Relaxed crystal structures

SrIr2As2 (P3221), relaxed in r2SCAN:
{"group": "P3_221", "cell": {"a": 6.99, "c": 7.342}, "sites": [["Sr", "3b", 0.6023, 0, "1/6"], ["Ir", "3a", 0.5146, 0, "2/3"], ["Ir", "3b", 0.1267, 0, "1/6"], ["As", "6c", 0.3406, 0.1191, 0.8773]]}

SrGa2As2 (R-3m), relaxed in r2SCAN:
{"group": "R-3m", "cell": {"a": 4.061, "c": 25.657}, "sites": [["Sr", "3a", 0, 0, 0], ["Ga", "6c", 0, 0, 0.4526], ["As", "6c", 0, 0, 0.2524]]}

SrAl2As2 (R-3m), relaxed in r2SCAN:
{"group": "R-3m", "cell": {"a": 4.047, "c": 26.217}, "sites": [["Sr", "3a", 0, 0, 0], ["Al", "6c", 0, 0, 0.4512], ["As", "6c", 0, 0, 0.2537]]}

SrGa4As4 (P-3m1), relaxed in r2SCAN:
{"group": "P-3m1", "cell": {"a": 4.039, "c": 15.13}, "sites": [["Sr", "1a", 0, 0, 0], ["As", "2d", "1/3", "2/3", 0.1381], ["Ga", "2d", "2/3", "1/3", 0.2032], ["As", "2d", "2/3", "1/3", 0.362], ["Ga", "2c", 0, 0, 0.4187]]}

SrGa4As4 (P-3m1), relaxed in HSE06:
{"group": "P-3m1", "cell": {"a": 4.048, "c": 15.178}, "sites": [["Sr", "1a", 0, 0, 0], ["As", "2d", "1/3", "2/3", 0.1377], ["Ga", "2d", "2/3", "1/3", 0.2029], ["As", "2d", "2/3", "1/3", 0.3615], ["Ga", "2c", 0, 0, 0.4183]]}
